Relaxed structures: LuZnPO

A uniaxial stress strained LuZnPO along [1-100]. Positive strain is tensile. Indices refer to the conventional cell of the ordered crystal (R-3m). The atoms and the rest of the lattice relaxed, so that the only stress is the imposed one.

LuZnPO (R-3m), -0.8% uniaxial strain along [1-100], relaxed in r2SCAN:
{"group": "C2/m", "cell": {"a": 6.566, "b": 3.832, "c": 10.201, "beta": 102.31}, "sites": [["Lu", "4i", 0.121, 0, 0.3625], ["O", "4i", 0.1952, 0, 0.5831], ["P", "4i", 0.1111, 0.5, 0.8323], ["Zn", "4i", 0.1972, 0.5, 0.0881]]}

LuZnPO (R-3m), -0.8% uniaxial strain along [1-100], relaxed in PBEsol:
{"group": "C2/m", "cell": {"a": 6.525, "b": 3.809, "c": 10.118, "beta": 102.36}, "sites": [["Lu", "4i", 0.1207, 0, 0.3619], ["O", "4i", 0.1955, 0, 0.5838], ["P", "4i", 0.1106, 0.5, 0.8312], ["Zn", "4i", 0.1969, 0.5, 0.0868]]}

LuZnPO (R-3m), -1.6% uniaxial strain along [1-100], relaxed in r2SCAN:
{"group": "C2/m", "cell": {"a": 6.513, "b": 3.842, "c": 10.21, "beta": 102.12}, "sites": [["Lu", "4i", 0.1212, 0, 0.3624], ["O", "4i", 0.1962, 0, 0.5831], ["P", "4i", 0.1114, 0.5, 0.8323], ["Zn", "4i", 0.1984, 0.5, 0.0877]]}

LuZnPO (R-3m), -1.6% uniaxial strain along [1-100], relaxed in PBEsol:
{"group": "C2/m", "cell": {"a": 6.473, "b": 3.82, "c": 10.127, "beta": 102.19}, "sites": [["Lu", "4i", 0.1208, 0, 0.3618], ["O", "4i", 0.1965, 0, 0.5837], ["P", "4i", 0.1108, 0.5, 0.8312], ["Zn", "4i", 0.1982, 0.5, 0.0864]]}

LuZnPO (R-3m), -2.4% uniaxial strain along [1-100], relaxed in r2SCAN:
{"group": "C2/m", "cell": {"a": 6.46, "b": 3.854, "c": 10.22, "beta": 101.95}, "sites": [["Lu", "4i", 0.1213, 0, 0.3624], ["O", "4i", 0.1972, 0, 0.583], ["P", "4i", 0.1116, 0.5, 0.8323], ["Zn", "4i", 0.1997, 0.5, 0.0873]]}

LuZnPO (R-3m), -2.4% uniaxial strain along [1-100], relaxed in PBEsol:
{"group": "C2/m", "cell": {"a": 6.42, "b": 3.831, "c": 10.138, "beta": 102.04}, "sites": [["Lu", "4i", 0.1209, 0, 0.3618], ["O", "4i", 0.1976, 0, 0.5836], ["P", "4i", 0.1109, 0.5, 0.8312], ["Zn", "4i", 0.1995, 0.5, 0.086]]}

LuZnPO (R-3m), -2.4% uniaxial strain along [1-100], other dimensions held, relaxed in r2SCAN:
{"group": "C2/m", "cell": {"a": 6.46, "b": 3.821, "c": 10.182, "beta": 102.21}, "sites": [["Lu", "4i", 0.1207, 0, 0.3619], ["O", "4i", 0.1967, 0, 0.5833], ["P", "4i", 0.1115, 0.5, 0.8321], ["Zn", "4i", 0.1982, 0.5, 0.0868]]}

LuZnPO (R-3m), -2.4% uniaxial strain along [1-100], other dimensions held, relaxed in PBEsol:
{"group": "C2/m", "cell": {"a": 6.42, "b": 3.798, "c": 10.097, "beta": 102.24}, "sites": [["Lu", "4i", 0.1205, 0, 0.3613], ["O", "4i", 0.197, 0, 0.5839], ["P", "4i", 0.1108, 0.5, 0.8309], ["Zn", "4i", 0.1981, 0.5, 0.0855]]}
